Relaxed point defects in Mo5Ge3 (I4/mcm)

Each is one defect in a periodic cell, named by the atoms that it adds and removes. Nearby atoms may have rearranged, and its site needn't be the most stable one. Unless it was free, the lattice is the bulk crystal's, which may come from another functional.

One Mo vacancy (Ge18Mo29), relaxed in PBEsol:
47
Lattice="0 9.7974 0 -9.7974 0 0 4.8987 -4.8987 7.3953" pbc="T T T"
Mo -2.245 0.788 0.008
Mo -4.111 2.653 0.008
Mo -5.687 7.144 0.008
Mo -7.552 9.009 0.008
Ge -1.553 3.346 0.194
Ge -8.245 6.451 0.194
Mo -4.899 0 1.233
Ge 0 0 1.233
Ge -4.899 4.899 1.233
Ge -8.245 3.346 2.271
Ge -1.553 6.451 2.271
Ge -6.527 -1.629 2.481
Mo -2.245 -0.788 2.457
Mo -7.552 0.788 2.457
Ge -3.27 1.629 2.481
Mo -0.749 2.239 2.507
Mo -5.687 2.653 2.457
Mo -2.659 4.149 2.507
Mo -7.138 5.648 2.507
Mo -4.111 7.144 2.457
Mo 0.749 7.558 2.507
Mo 0 4.899 3.596
Ge 0 0 3.707
Ge -4.899 4.899 3.707
Mo -4.899 0 3.765
Ge 1.636 -3.263 4.939
Mo -5.67 -2.635 4.932
Mo -0.771 -2.263 4.928
Ge -3.263 -1.636 4.922
Mo 2.263 -0.771 4.932
Mo -2.263 0.771 4.932
Ge -6.535 1.636 4.922
Mo 0.771 2.263 4.928
Mo -4.128 2.635 4.932
Ge -1.636 3.263 4.939
Mo 2.635 4.128 4.928
Mo -2.635 5.67 4.928
Mo 0 4.899 6.095
Ge 0 0 6.154
Ge -4.899 4.899 6.154
Mo -4.899 0 6.264
Ge -1.629 -3.27 7.38
Mo -4.149 -2.659 7.354
Mo -2.239 -0.749 7.354
Mo 2.239 0.749 7.354
Mo 4.149 2.659 7.354
Ge 1.629 3.27 7.38
